Relaxed structures from a DFT study of these cases:
- an O vacancy with added 2 H near the interface of amorphous Al2O3 on amorphous InGaZnO4
- an O vacancy near the interface of amorphous Al2O3 on amorphous InGaZnO4

They can include metastable forms and reference structures, such as a clean host or a free molecule. Learned potentials proposed many of the starting structures, and made any amorphous part.

A periodic cell (Al52Ga20H2In20O157Zn20, charge +2), relaxed in r2SCAN:
271
Lattice="11 0 0 0 11 0 0 0 25.6374" pbc="T T T"
O 7.573 9.478 0.224
O 0.272 9.916 0.245
Ga 8.307 3.733 0.299
In 2.583 3.942 0.494
Zn 6.941 0.245 0.667
Zn 3.549 0.527 0.669
O 5.714 7.186 0.659
Ga 5.709 5.301 1.047
In 9.409 9.083 1.033
O 8.993 5.295 1.103
In 10.957 6.138 1.138
In 3.588 7.508 1.069
O 1.397 7.717 1.135
O 5.849 3.223 1.169
O 3.856 5.371 1.347
O 9.081 2.636 1.606
Zn 10.977 2.896 1.62
O 3.33 9.834 1.636
O 0.424 0.977 1.748
O 3.1 2.186 1.655
Zn 1.458 9.64 1.831
O 0.943 4.46 2.162
O 5.814 0.263 2.359
Ga 5.761 2.095 2.544
O 9.623 7.534 2.52
O 8.789 10.595 2.461
O 6.421 5.547 2.845
Zn 8.48 5.783 2.953
Ga 10.356 0.318 3.068
O 4.324 7.703 3.067
Ga 2.815 2.006 3.437
Zn 8.815 2.879 3.485
O 0.377 9.734 3.476
In 4.258 9.888 3.518
O 1.039 6.714 3.679
O 7.129 2.088 3.804
O 4.577 2.69 3.883
Zn 4.972 4.688 3.866
Ga 1.33 4.883 3.936
Ga 10.723 7.981 3.933
In 7.366 10.902 4.09
Zn 2.871 7.109 4.177
In 6.08 7.317 4.219
O 2.912 0.397 4.29
O 9.412 4.51 4.271
O 1.641 3.028 4.381
O 10.1 1.473 4.487
O 3.222 5.194 4.544
O 6.022 9.37 4.478
O 7.949 6.851 5.003
Zn 1.541 10.156 5.018
O 2.905 8.811 5.058
Ga 5.738 2.418 5.427
O 6.249 4.206 5.467
O 8.715 10.094 5.519
Zn 0.047 3.028 5.595
O 10.65 8.159 5.733
O 6.543 0.876 5.891
O 0.852 4.954 5.879
In 8.377 4.962 6.003
O 5.081 6.843 6.061
In 2.748 4.044 6.31
In 9.75 0.601 6.468
In 8.671 8.229 6.547
O 4.156 2.429 6.592
Zn 0.328 6.597 6.701
O 0.819 10.785 6.723
In 3.848 8.288 6.834
Zn 2.715 0.938 6.905
O 9.621 2.763 6.973
Zn 5.677 5.301 7.032
O 1.461 2.556 7.134
O 4.121 10.399 7.151
O 9.465 6.302 7.372
O 1.724 7.746 7.6
In 6.421 10.792 7.586
O 7.051 8.764 7.781
O 7.333 4.619 7.879
Ga 0.808 9.36 7.916
O 4.048 4.658 7.974
O 8.442 0.488 8.125
Ga 4.4 2.601 8.51
In 8.046 2.642 8.531
O 6.092 1.901 8.619
O 10.111 9.116 8.62
In 0.232 3.083 8.753
O 4.173 8.306 8.93
O 3.28 1.123 8.983
Zn 8.661 5.563 9.027
Ga 3.873 10.241 9.019
O 1.984 9.77 9.405
O 10.965 1.145 9.473
O 9.456 3.845 9.633
Zn 2.203 7.67 9.571
In 6.264 8.212 9.635
O 5.673 10.431 9.622
Ga 4.212 5.196 9.751
O 1.706 3.934 9.977
In 9.372 10.974 9.972
Zn 1.666 0.595 10.067
Ga 9.941 7.965 10.116
O 5.661 6.231 10.238
O 8.284 7.106 10.17
O 4.412 3.399 10.255
O 0.427 6.95 10.323
Zn 6.132 1.18 10.52
O 8.063 1.538 10.565
O 3.088 6.362 10.704
Ga 2.859 3.053 11.252
O 9.737 9.412 11.292
In 1.073 5.323 11.513
O 2.187 1.425 11.697
Ga 4.571 7.057 11.745
O 5.556 8.644 11.686
In 9.183 2.816 11.782
Zn 7.603 6.254 11.928
O 5.251 1.156 12.212
H 3.202 9.815 12.15
O 10.958 3.694 12.258
O 8.123 4.514 12.387
O 2.937 4.382 12.496
Zn 4.949 10.294 12.516
O 10.14 1.051 12.738
O 5.803 6.416 12.978
Ga 0.946 1.27 13.056
O 8.237 7.802 13.133
Ga 9.716 8.97 13.098
H 2.654 6.647 13.195
O 3.247 7.415 13.191
Ga 2.225 9.211 13.325
O 0.527 8.31 13.391
Zn 4.426 4.809 13.553
O 0.655 5.66 13.587
Ga 5.989 1.968 13.664
O 7.838 2.161 13.733
Ga 6.503 8.113 13.741
O 5.914 3.758 13.998
O 1.492 10.791 13.995
Al 0.101 4.038 14.074
Al 7.763 4.082 14.065
O 6.149 9.953 14.069
O 1.066 2.566 14.291
Al 0.598 7.018 14.637
O 9.498 9.931 14.618
In 9.326 1.041 14.791
O 9.455 3.847 14.821
O 3.114 9.185 15.035
O 7.46 5.583 15.08
O 5.325 1.38 15.328
O 4.115 5.726 15.345
O 5.678 7.602 15.419
Al 3.688 7.538 15.498
O 2 6.799 15.633
O 10.181 7.229 15.607
Al 6.168 10.831 15.629
Al 1.985 10.421 15.718
O 3.111 3.419 15.814
Al 5.827 5.723 15.888
O 0.694 4.297 16.014
Al 1.435 2.533 16.055
Al 2.45 5.06 16.075
Al 8.63 6.485 16.105
Al 9.824 8.975 16.093
O 7.797 0.28 16.189
O 2.28 1.015 16.304
O 10.553 1.888 16.405
Al 4.622 2.726 16.387
O 8.193 8.241 16.407
O 0.481 9.634 16.382
Al 9.808 3.566 16.653
O 5.748 4.096 16.762
O 5.517 9.749 16.85
Al 6.535 8.232 17.003
O 8.074 2.789 17.207
O 8.937 5.127 17.216
O 6.673 6.374 17.426
O 3.904 7.673 17.36
Al 7.281 4.303 17.638
O 2.721 10.145 17.641
Al 7.886 1.127 17.749
O 2.496 5.236 17.841
O 4.319 1.923 17.914
Al 4.186 9.32 17.912
O 1.545 2.596 18.04
Al 2.645 1.072 18.14
Al 0.969 9.577 18.101
Al 2.708 6.867 18.415
O 10.327 3.503 18.479
O 1.363 7.952 18.601
O 10.175 9.092 18.562
O 6.498 0.525 18.665
O 9.333 0.801 18.716
Al 10.896 1.789 18.652
Al 1.16 4.305 18.66
O 0.89 0.212 18.821
O 6.749 8.494 18.768
O 0.122 5.744 18.907
Al 9.461 5.032 19.224
Al 7.212 6.772 19.191
Al 10.684 7.434 19.305
O 7.476 4.713 19.351
O 8.946 6.821 19.354
Al 5.128 1.508 19.472
O 4.548 9.34 19.668
Al 9.468 10.307 19.659
Al 6.385 9.973 19.828
O 3.349 0.878 19.871
O 3.469 6.725 19.989
O 0.455 1.92 20.44
O 1.896 4.238 20.352
O 5.956 6.377 20.383
O 5.985 2.794 20.462
O 7.995 10.196 20.538
Al 0.978 0.201 20.719
Al 6.159 4.608 20.803
Al 4.857 7.756 20.781
O 5.565 0.349 20.895
O 2.069 9.761 20.853
O 9.784 4.692 20.95
O 0.106 7.474 21.028
Al 3.758 10.477 20.966
Al 2.958 5.462 21.101
O 10.449 10.371 21.078
Al 1.306 2.993 21.484
O 6.211 8.779 21.485
O 4.39 4.565 21.66
Al 6.604 1.653 21.822
Al 0.064 5.773 21.828
Al 1.668 8.173 21.787
O 3.614 8.25 22.025
O 8.27 2.333 22.249
O 1.829 6.279 22.18
Al 7.602 9.616 22.16
O 7.196 4.843 22.31
Al 8.877 4.179 22.393
O 0.997 0.482 22.533
O 2.7 2.448 22.503
O 0.452 3.973 22.642
O 3.867 10.932 22.773
Al 4.15 3.355 22.926
Al 10.613 10.244 22.871
O 7.001 0.104 23.029
O 9.075 9.076 23
O 5.615 2.382 23.137
O 9.792 5.923 23.104
Al 2.467 0.851 23.314
O 0.78 8.87 23.283
O 5.037 6.448 23.619
Al 4.153 7.917 23.646
Al 6.59 5.76 23.706
Al 5.354 10.834 23.748
Al 9.29 7.455 23.76
Al 8.7 1.704 23.867
O 10.003 0.527 24.194
O 9.322 3.526 24.209
O 7.591 7.164 24.195
Al 0.107 3.935 24.331
O 5.364 9.13 24.262
O 4.067 3.473 24.694
O 2.839 8.06 24.78
O 2.145 0.524 24.973
Al 5.718 2.638 25.021
Al 1.052 8.401 25.012
O 6.707 4.609 25.098
O 5.201 0.807 25.244
O 7.505 1.949 25.184
O 1.014 5.149 25.208
O 10.279 7.659 25.228
Al 6.564 8.219 25.196
O 0.598 2.579 25.348
Al 0.441 0.747 25.502

A periodic cell (Al52Ga20H2In20O157Zn20, charge +4), relaxed in r2SCAN:
271
Lattice="11 0 0 0 11 0 0 0 25.6374" pbc="T T T"
Ga 8.32 3.699 0.314
O 7.62 9.46 0.257
O 0.299 9.902 0.276
In 2.621 3.916 0.483
Zn 6.97 0.233 0.622
Zn 3.602 0.448 0.63
O 5.739 7.155 0.66
O 9.03 5.234 1.145
Ga 5.745 5.276 1.084
In 10.983 6.105 1.103
In 3.61 7.461 1.072
O 1.42 7.685 1.134
In 9.45 9.042 1.075
O 5.924 3.201 1.175
O 3.889 5.34 1.358
O 3.197 2.135 1.584
O 9.106 2.56 1.593
Zn 10.989 2.873 1.621
O 3.405 9.736 1.572
O 0.497 0.966 1.784
Zn 1.531 9.608 1.824
O 0.977 4.428 2.126
O 5.859 0.191 2.321
Ga 5.747 2.022 2.504
O 9.69 7.463 2.546
O 8.88 10.509 2.554
O 6.466 5.497 2.898
Zn 8.536 5.726 2.992
Ga 10.449 0.276 3.101
O 4.402 7.657 3.095
Ga 2.836 1.898 3.34
In 4.391 9.826 3.432
Zn 8.777 2.773 3.45
O 0.451 9.669 3.476
O 1.17 6.672 3.678
O 7.098 2.003 3.795
O 4.581 2.609 3.85
Zn 5.048 4.595 3.922
Ga 1.437 4.823 3.87
Ga 10.841 7.907 3.914
O 2.95 0.254 4.107
In 7.481 10.841 4.14
Zn 2.975 7.059 4.228
O 1.658 2.91 4.287
O 9.39 4.346 4.332
In 6.144 7.261 4.285
O 10.082 1.356 4.549
O 3.279 5.11 4.533
O 6.108 9.328 4.509
O 8.034 6.771 5.021
Zn 1.659 10.063 4.963
O 3.047 8.767 5.156
Ga 5.727 2.236 5.395
Zn 10.899 3.028 5.482
O 6.165 4.051 5.586
O 10.827 8.063 5.736
O 0.879 4.804 5.759
O 8.701 10.014 5.756
O 6.74 0.836 5.939
In 8.284 4.864 5.997
In 2.732 3.721 6.11
O 5.21 6.707 6.162
O 4.075 1.976 6.413
In 9.839 0.51 6.601
Zn 0.429 6.416 6.607
In 8.879 8.087 6.604
O 0.902 10.608 6.714
Zn 2.475 0.835 6.934
In 3.962 8.128 6.875
O 1.314 2.415 7.03
O 9.632 2.598 7.049
Zn 5.568 5.048 7.24
O 9.588 6.125 7.333
In 6.691 10.584 7.523
O 1.942 7.518 7.598
O 4.658 9.917 7.612
O 3.838 4.082 7.849
Ga 0.925 9.134 7.846
O 7.459 4.467 7.9
O 7.262 8.589 7.873
Ga 4.352 2.289 8.336
O 8.554 0.343 8.381
O 6.074 1.645 8.514
In 8.025 2.508 8.491
O 10.243 8.781 8.485
In 0.317 3.03 8.736
O 3.184 0.886 8.795
Zn 8.859 5.401 8.986
O 5.264 5.735 9.067
In 6.379 7.394 9.24
O 2.09 9.545 9.329
Ga 4.019 10.119 9.349
Zn 2.043 7.388 9.547
Ga 3.694 4.8 9.625
O 0.018 1.145 9.653
O 9.548 3.732 9.675
O 1.747 4.232 9.708
O 4.591 8.33 9.832
Zn 1.71 0.402 10.012
Ga 9.916 7.928 10.098
O 4.381 3.079 10.228
O 8.298 6.91 10.172
In 9.338 0.206 10.391
Zn 5.934 1.592 10.566
O 7.864 1.746 10.644
O 0.399 6.96 10.578
O 5.101 10.868 10.623
O 3.061 6.232 10.743
O 9.653 9.364 11.293
Ga 4.27 7.567 11.504
In 1.236 5.147 11.556
H 1.597 8.027 11.592
O 2.193 1.226 11.722
In 9.105 3.04 11.696
Ga 3.466 2.557 11.779
O 2.422 8.467 11.908
Zn 7.513 6.421 12.043
O 5.551 6.335 12.093
O 0.067 3.459 12.271
O 9.961 1.041 12.54
O 2.972 4.124 12.547
O 8.29 4.754 12.465
Zn 5.073 10.677 12.529
O 4.962 1.704 12.567
Ga 0.716 1.63 12.725
O 4.823 8.781 12.8
Zn 4.499 5.085 13.141
O 7.934 8.047 13.123
Ga 9.522 9.004 13.124
O 0.508 5.592 13.533
O 0.245 8.241 13.526
Ga 1.884 9.134 13.49
O 7.762 2.363 13.765
Ga 6.33 8.597 13.869
Ga 5.936 2.332 13.961
O 1.22 10.786 14.044
O 5.971 4.186 14.127
Al 7.897 4.254 14.1
O 6.333 10.449 14.135
Al 0.129 3.993 14.161
O 0.973 2.429 14.326
H 0.272 10.557 14.262
O 9.654 10.087 14.617
Al 0.453 6.889 14.683
In 9.233 1.203 14.832
O 9.483 3.791 14.871
O 3.036 9.175 14.948
O 7.597 5.755 15.046
O 4.106 5.826 15.135
O 5.673 7.66 15.363
O 1.994 6.838 15.494
O 5.395 1.625 15.568
Al 5.856 5.621 15.574
Al 3.702 7.571 15.553
Al 6.217 0.057 15.791
O 3.119 3.463 15.812
O 10.164 7.266 15.786
O 0.748 4.335 15.927
Al 2.066 10.43 15.859
Al 2.474 5.108 15.985
Al 1.454 2.543 16.073
Al 9.857 9.058 16.155
O 7.874 0.392 16.287
O 2.359 1.053 16.315
Al 8.56 6.614 16.296
O 8.176 8.442 16.358
O 0.526 9.692 16.412
O 10.547 1.926 16.464
Al 4.578 2.889 16.57
Al 9.761 3.572 16.733
O 5.719 4.259 16.795
O 5.489 9.803 16.796
Al 6.538 8.291 16.975
O 8.966 5.147 17.234
O 8.029 2.871 17.262
O 6.852 6.468 17.361
O 3.915 7.707 17.357
O 2.759 10.148 17.624
Al 7.269 4.431 17.658
O 2.498 5.294 17.765
Al 7.898 1.221 17.859
O 1.555 2.643 18.025
Al 4.234 9.346 17.953
O 4.279 2.066 18.056
Al 0.99 9.609 18.148
Al 2.651 1.134 18.206
Al 2.726 6.886 18.434
O 10.347 3.541 18.503
O 10.197 9.148 18.549
O 1.384 7.977 18.591
O 6.462 0.56 18.652
Al 10.914 1.831 18.684
Al 1.192 4.352 18.662
O 6.708 8.546 18.743
O 0.937 0.261 18.811
O 9.35 0.866 18.787
O 0.149 5.778 18.903
Al 9.479 5.076 19.235
Al 7.232 6.84 19.2
O 8.973 6.886 19.309
Al 10.713 7.466 19.306
O 7.491 4.79 19.365
Al 5.13 1.546 19.551
O 4.55 9.362 19.695
Al 9.484 10.341 19.68
O 3.35 0.867 19.914
Al 6.383 10.001 19.863
O 3.491 6.741 19.994
O 1.938 4.26 20.336
O 0.498 1.948 20.442
O 5.976 6.416 20.377
O 6.043 2.822 20.479
O 8.008 10.204 20.53
Al 1.006 0.228 20.739
Al 6.19 4.643 20.824
Al 4.878 7.77 20.813
O 2.059 9.757 20.834
O 5.593 0.376 20.918
O 9.799 4.738 20.95
O 0.12 7.496 21.027
Al 3.749 10.453 21.007
Al 2.987 5.479 21.114
O 10.472 10.401 21.085
Al 1.346 3.021 21.487
O 6.233 8.805 21.482
O 4.419 4.577 21.652
Al 6.656 1.676 21.845
Al 0.079 5.798 21.842
Al 1.676 8.188 21.802
O 3.632 8.3 22.032
O 1.849 6.3 22.176
Al 7.634 9.626 22.168
O 8.321 2.348 22.254
O 7.227 4.864 22.321
Al 8.912 4.207 22.41
O 1.033 0.496 22.535
O 2.73 2.473 22.512
O 0.465 3.988 22.632
O 3.887 10.943 22.783
Al 4.189 3.373 22.929
Al 10.641 10.255 22.885
O 7.036 0.112 23.027
O 9.104 9.08 22.997
O 5.653 2.402 23.137
O 9.808 5.937 23.11
Al 2.495 0.874 23.328
O 0.801 8.881 23.294
O 5.064 6.464 23.566
Al 6.611 5.768 23.725
Al 4.177 7.929 23.655
Al 5.388 10.834 23.738
Al 9.304 7.464 23.771
Al 8.757 1.718 23.871
O 10.043 0.522 24.203
O 9.36 3.53 24.222
O 7.612 7.171 24.212
Al 0.146 3.911 24.331
O 5.398 9.134 24.275
O 4.11 3.483 24.692
O 2.857 8.034 24.778
O 2.169 0.494 24.973
Al 5.757 2.648 25.017
Al 1.079 8.391 25.021
O 6.731 4.605 25.105
O 5.242 0.81 25.227
O 7.542 1.944 25.17
O 1.057 5.13 25.187
O 10.301 7.649 25.236
Al 6.59 8.218 25.224
O 0.633 2.556 25.354
Al 0.478 0.725 25.522

A periodic cell (Al52Ga20H2In20O157Zn20, charge +4), relaxed in r2SCAN:
271
Lattice="11 0 0 0 11 0 0 0 25.6374" pbc="T T T"
O 7.558 9.465 0.244
O 0.261 9.898 0.244
Ga 8.3 3.723 0.311
In 2.575 3.916 0.531
O 5.665 7.167 0.648
Zn 6.952 0.242 0.708
Zn 3.544 0.525 0.685
In 9.398 9.068 1.046
Ga 5.691 5.286 1.074
O 8.967 5.301 1.088
In 10.944 6.111 1.147
In 3.555 7.475 1.116
O 5.852 3.222 1.189
O 1.38 7.702 1.169
O 3.839 5.346 1.39
O 9.085 2.639 1.626
Zn 10.987 2.879 1.641
O 3.092 2.154 1.714
O 3.298 9.877 1.721
O 0.413 0.951 1.754
Zn 1.429 9.635 1.836
O 0.932 4.455 2.206
O 5.822 0.276 2.413
O 9.624 7.518 2.531
O 8.759 10.6 2.456
Ga 5.765 2.113 2.578
O 6.389 5.569 2.873
Zn 8.436 5.793 2.923
Ga 10.327 0.312 3.069
O 4.282 7.708 3.12
Ga 2.844 1.998 3.502
Zn 8.841 2.89 3.506
O 0.352 9.72 3.493
In 4.228 9.889 3.58
O 1.036 6.691 3.78
O 7.13 2.132 3.851
O 4.59 2.689 3.926
Zn 4.95 4.704 3.92
Ga 1.333 4.855 3.995
Ga 10.709 7.957 3.953
In 7.341 10.912 4.109
O 9.375 4.557 4.263
Zn 2.859 7.11 4.281
In 6.021 7.332 4.289
O 1.646 3.008 4.415
O 2.912 0.433 4.508
O 10.099 1.468 4.495
O 3.202 5.188 4.622
O 5.978 9.401 4.563
O 7.918 6.908 4.992
Zn 1.47 10.069 5.051
O 2.922 8.828 5.159
O 8.748 10.05 5.442
Ga 5.817 2.467 5.46
O 6.165 4.298 5.533
Zn 0.149 2.915 5.667
O 10.688 8.15 5.773
In 8.288 5.016 5.939
O 6.67 0.937 5.975
O 0.862 4.873 5.987
O 5.05 6.849 6.168
In 9.751 0.521 6.442
In 2.812 4.044 6.42
In 8.668 8.234 6.521
Zn 2.885 0.882 6.608
O 4.234 2.36 6.611
Zn 0.284 6.538 6.691
O 0.794 10.74 6.758
In 3.862 8.281 6.948
O 9.804 2.593 7.081
O 1.61 2.436 7.218
Zn 5.688 5.36 7.299
O 9.407 6.34 7.386
O 4.17 10.325 7.372
O 1.796 7.705 7.642
O 7.071 8.833 7.741
In 6.428 10.839 7.665
O 7.474 4.41 7.779
Ga 0.839 9.318 7.931
O 4.029 4.504 8.137
O 8.519 0.417 8.179
In 8.1 2.546 8.51
Ga 4.442 2.647 8.531
O 6.108 1.864 8.661
In 0.236 3.024 8.729
O 10.173 9.089 8.716
Zn 8.576 5.509 8.996
O 5.936 6.166 9.163
O 3.473 1.154 9.313
Ga 3.946 10.235 9.25
O 2.008 9.775 9.387
O 4.246 8.326 9.483
Zn 2.116 7.525 9.577
In 6.477 8.167 9.591
O 9.463 3.817 9.668
Zn 1.694 0.634 9.829
O 5.796 10.392 9.797
O 10.965 1.264 9.902
O 1.663 3.834 10.022
In 9.388 10.939 10.048
Ga 4.617 5.273 10.051
O 8.309 7.056 10.23
Ga 9.968 7.91 10.164
O 4.623 3.425 10.405
O 0.416 6.854 10.397
Zn 6.072 1.245 10.573
O 8.017 1.49 10.592
O 3.094 6.301 10.714
Ga 2.964 3.108 11.127
Ga 4.321 7.618 11.414
O 9.714 9.349 11.353
In 1.105 5.238 11.575
In 9.12 2.849 11.679
O 2.293 1.4 11.78
O 5.367 6.03 11.87
Zn 7.486 6.263 11.939
O 5.949 8.538 11.941
O 3.371 9.111 12.102
H 3.1 1.059 12.226
O 5.033 1.162 12.26
O 0.02 3.414 12.304
O 8.178 4.562 12.393
Zn 5.118 10.256 12.439
O 2.784 4.225 12.562
O 10.016 0.969 12.751
Ga 0.702 1.632 12.804
Ga 9.687 8.925 13.139
Zn 4.417 4.908 13.248
O 8.272 7.717 13.25
Ga 2.075 9.145 13.339
O 0.5 8.205 13.388
O 0.326 5.578 13.527
Ga 5.871 2.024 13.667
O 7.72 2.154 13.69
Ga 6.664 8.406 13.781
O 5.864 3.847 13.917
Al 7.745 4.04 14.024
O 1.344 10.759 13.985
O 6.299 10.183 14.083
Al 0.058 3.957 14.166
H 0.403 10.516 14.193
O 1.012 2.451 14.353
Al 0.527 6.891 14.619
O 9.711 9.948 14.658
In 9.25 1.099 14.801
O 9.402 3.658 14.844
O 3.118 9.104 14.922
O 7.487 5.582 14.975
O 4.165 5.744 15.192
O 5.699 7.623 15.219
O 5.314 1.442 15.364
O 2.047 6.743 15.43
Al 3.731 7.507 15.533
O 10.216 7.202 15.708
Al 6.191 10.929 15.688
O 3.105 3.404 15.802
Al 5.862 5.67 15.762
Al 2.127 10.35 15.825
O 0.699 4.294 15.945
Al 2.465 5.036 15.998
Al 1.446 2.491 16.081
Al 8.6 6.488 16.094
O 7.835 0.287 16.222
Al 9.901 8.96 16.212
O 2.345 0.987 16.296
O 8.197 8.288 16.3
Al 4.606 2.753 16.419
O 0.603 9.587 16.371
O 10.563 1.852 16.478
Al 9.752 3.496 16.698
O 5.758 4.11 16.715
O 5.503 9.719 16.766
Al 6.567 8.244 16.937
O 8.901 5.081 17.157
O 8.05 2.748 17.256
O 6.697 6.411 17.294
O 3.926 7.64 17.337
Al 7.268 4.273 17.63
O 2.799 10.092 17.608
Al 7.895 1.094 17.808
O 2.484 5.248 17.767
O 4.332 1.958 17.947
Al 4.266 9.278 17.944
O 1.563 2.595 18.017
Al 1.03 9.56 18.11
Al 2.675 1.084 18.166
Al 2.73 6.838 18.43
O 10.175 9.085 18.433
O 10.324 3.488 18.48
O 6.473 0.471 18.643
Al 10.904 1.764 18.628
Al 1.166 4.3 18.645
O 1.381 7.926 18.579
O 9.35 0.767 18.74
O 6.722 8.487 18.707
O 0.945 0.201 18.784
O 0.113 5.727 18.852
Al 7.196 6.759 19.148
Al 9.455 5.026 19.214
O 7.46 4.742 19.314
O 8.942 6.829 19.265
Al 10.693 7.406 19.259
Al 5.143 1.491 19.498
Al 9.477 10.255 19.643
O 4.556 9.306 19.689
O 3.373 0.846 19.868
Al 6.387 9.934 19.854
O 3.468 6.7 20
O 1.887 4.232 20.334
O 5.949 6.367 20.35
O 0.476 1.897 20.411
O 6.014 2.782 20.46
O 8.011 10.137 20.524
Al 0.991 0.182 20.713
Al 6.146 4.601 20.818
Al 4.859 7.723 20.829
O 2.075 9.738 20.822
O 5.585 0.331 20.898
O 9.766 4.707 20.935
O 0.106 7.46 20.981
O 10.478 10.317 21.043
Al 3.764 10.447 20.99
Al 2.947 5.44 21.118
Al 1.292 2.983 21.478
O 6.223 8.756 21.476
O 4.382 4.538 21.658
Al 6.613 1.646 21.848
Al 0.046 5.776 21.827
Al 1.66 8.162 21.784
O 3.605 8.257 22.038
O 1.812 6.272 22.176
Al 7.605 9.601 22.173
O 8.276 2.33 22.262
O 7.192 4.843 22.308
Al 8.879 4.185 22.404
O 1.002 0.458 22.516
O 2.684 2.444 22.504
O 0.424 3.962 22.632
O 3.87 10.934 22.778
Al 4.138 3.341 22.947
Al 10.616 10.224 22.865
O 6.996 0.09 23.028
O 9.081 9.063 23.001
O 5.607 2.372 23.149
O 9.774 5.926 23.092
Al 2.461 0.843 23.32
O 0.78 8.848 23.278
O 5.028 6.447 23.557
Al 6.576 5.752 23.714
Al 4.137 7.911 23.67
Al 9.273 7.444 23.779
Al 5.354 10.832 23.772
Al 8.716 1.71 23.884
O 10.014 0.52 24.184
O 9.326 3.526 24.22
O 7.574 7.159 24.211
Al 0.115 3.915 24.338
O 5.355 9.123 24.267
O 4.051 3.45 24.715
O 2.83 8.046 24.814
O 2.144 0.506 24.979
Al 5.721 2.637 25.039
Al 1.041 8.382 25.023
O 6.68 4.593 25.099
O 7.511 1.945 25.196
O 1.014 5.128 25.224
O 10.275 7.641 25.236
Al 6.545 8.212 25.217
O 5.206 0.8 25.272
O 0.605 2.562 25.361
Al 0.438 0.729 25.509
